Relaxed crystal structures

FeGa2 (P4/mmm), relaxed in r2SCAN:
{"group": "P4/mmm", "cell": {"a": 4.145, "c": 2.72}, "sites": [["Fe", "1a", 0, 0, 0], ["Ga", "2e", 0, 0.5, 0.5]]}

FeZn2 (P4/mmm), relaxed in r2SCAN:
{"group": "P4/mmm", "cell": {"a": 4.31, "c": 2.553}, "sites": [["Fe", "1a", 0, 0, 0], ["Zn", "2e", 0, 0.5, 0.5]]}

Sc2Fe (P-1), relaxed in r2SCAN:
{"group": "P-1", "cell": {"a": 5.344, "b": 5.388, "c": 5.431, "alpha": 118.35, "beta": 107.43, "gamma": 102.24}, "sites": [["Sc", "2i", 0.0048, 0.3294, 0.1727], ["Sc", "2i", 0.3468, 0.1837, 0.665], ["Fe", "2i", 0.496, 0.7818, 0.7824]]}

FeSb2 (I4/mcm), relaxed in r2SCAN:
{"group": "I4/mcm", "cell": {"a": 6.646, "c": 5.581}, "sites": [["Fe", "4a", 0, 0, 0.25], ["Sb", "8h", 0.1577, 0.6577, 0]]}
